Relaxed structures: RbNaSe

In RbNaSe, every Na atom was replaced by K, Ag or Cs. Each began in the structure of RbNaSe, and the atoms and the lattice relaxed within its symmetry.

RbNaSe (P4/nmm), relaxed in SCAN (GPAW):
{"group": "P4/nmm", "origin": 2, "cell": {"a": 4.849, "c": 7.838}, "sites": [["Na", "2a", 0.25, 0.75, 0], ["Rb", "2c", 0.25, 0.25, 0.6511], ["Se", "2c", 0.25, 0.25, 0.2082]]}

RbNaSe (P4/nmm), relaxed in AM05 (SIESTA):
{"group": "P4/nmm", "origin": 2, "cell": {"a": 4.88, "c": 7.932}, "sites": [["Na", "2a", 0.25, 0.75, 0], ["Rb", "2c", 0.25, 0.25, 0.6518], ["Se", "2c", 0.25, 0.25, 0.2105]]}

RbKSe (P4/nmm), relaxed in PBEsol (Quantum ESPRESSO):
{"group": "P4/nmm", "origin": 2, "cell": {"a": 5.072, "c": 8.418}, "sites": [["K", "2a", 0.25, 0.75, 0], ["Rb", "2c", 0.25, 0.25, 0.6335], ["Se", "2c", 0.25, 0.25, 0.2365]]}

RbKSe (P4/nmm), relaxed in r2SCAN (VASP):
{"group": "P4/nmm", "origin": 2, "cell": {"a": 5.138, "c": 8.488}, "sites": [["K", "2a", 0.25, 0.75, 0], ["Rb", "2c", 0.25, 0.25, 0.6347], ["Se", "2c", 0.25, 0.25, 0.2354]]}

RbKSe (P4/nmm), relaxed in AM05 (SIESTA):
{"group": "P4/nmm", "origin": 2, "cell": {"a": 5.144, "c": 8.515}, "sites": [["K", "2a", 0.25, 0.75, 0], ["Rb", "2c", 0.25, 0.25, 0.633], ["Se", "2c", 0.25, 0.25, 0.235]]}

RbAgSe (P4/nmm), relaxed in AM05 (SIESTA):
{"group": "P4/nmm", "origin": 2, "cell": {"a": 4.608, "c": 7.902}, "sites": [["Ag", "2a", 0.25, 0.75, 0], ["Rb", "2c", 0.25, 0.25, 0.6662], ["Se", "2c", 0.25, 0.25, 0.201]]}

RbCsSe (P4/nmm), unstable to distortion according to a learned potential, relaxed in HSE06 (VASP):
{"group": "P4/nmm", "origin": 2, "cell": {"a": 5.436, "c": 8.993}, "sites": [["Cs", "2a", 0.25, 0.75, 0], ["Rb", "2c", 0.25, 0.25, 0.6209], ["Se", "2c", 0.25, 0.25, 0.2523]]}

RbCsSe (P4/nmm), unstable to distortion according to a learned potential, relaxed in PBEsol (Quantum ESPRESSO):
{"group": "P4/nmm", "origin": 2, "cell": {"a": 5.273, "c": 8.895}, "sites": [["Cs", "2a", 0.25, 0.75, 0], ["Rb", "2c", 0.25, 0.25, 0.6242], ["Se", "2c", 0.25, 0.25, 0.2542]]}

RbCsSe (P4/nmm), unstable to distortion according to a learned potential, relaxed in r2SCAN (VASP):
{"group": "P4/nmm", "origin": 2, "cell": {"a": 5.382, "c": 9.027}, "sites": [["Cs", "2a", 0.25, 0.75, 0], ["Rb", "2c", 0.25, 0.25, 0.624], ["Se", "2c", 0.25, 0.25, 0.2552]]}

RbCsSe (P4/nmm), unstable to distortion according to a learned potential, relaxed in SCAN (GPAW):
{"group": "P4/nmm", "origin": 2, "cell": {"a": 5.338, "c": 9.0}, "sites": [["Cs", "2a", 0.25, 0.75, 0], ["Rb", "2c", 0.25, 0.25, 0.6259], ["Se", "2c", 0.25, 0.25, 0.2562]]}

RbCsSe (P4/nmm), unstable to distortion according to a learned potential, relaxed in AM05 (SIESTA):
{"group": "P4/nmm", "origin": 2, "cell": {"a": 5.375, "c": 8.992}, "sites": [["Cs", "2a", 0.25, 0.75, 0], ["Rb", "2c", 0.25, 0.25, 0.6209], ["Se", "2c", 0.25, 0.25, 0.2516]]}

RbAgSe (P4/nmm), held on the lattice of RbNaSe, relaxed in HSE06 (VASP):
{"group": "P4/nmm", "origin": 2, "cell": {"a": 4.878, "c": 7.884}, "sites": [["Ag", "2a", 0.25, 0.75, 0], ["Rb", "2c", 0.25, 0.25, 0.6737], ["Se", "2c", 0.25, 0.25, 0.1889]]}

RbAgSe (P4/nmm), held on the lattice of RbNaSe, relaxed in PBEsol (Quantum ESPRESSO):
{"group": "P4/nmm", "origin": 2, "cell": {"a": 4.819, "c": 7.848}, "sites": [["Ag", "2a", 0.25, 0.75, 0], ["Rb", "2c", 0.25, 0.25, 0.68], ["Se", "2c", 0.25, 0.25, 0.1833]]}

RbAgSe (P4/nmm), held on the lattice of RbNaSe, relaxed in r2SCAN (VASP):
{"group": "P4/nmm", "origin": 2, "cell": {"a": 4.871, "c": 7.827}, "sites": [["Ag", "2a", 0.25, 0.75, 0], ["Rb", "2c", 0.25, 0.25, 0.6745], ["Se", "2c", 0.25, 0.25, 0.1895]]}

RbAgSe (P4/nmm), held on the lattice of RbNaSe, relaxed in AM05 (SIESTA):
{"group": "P4/nmm", "origin": 2, "cell": {"a": 4.88, "c": 7.933}, "sites": [["Ag", "2a", 0.25, 0.75, 0], ["Rb", "2c", 0.25, 0.25, 0.6853], ["Se", "2c", 0.25, 0.25, 0.1845]]}
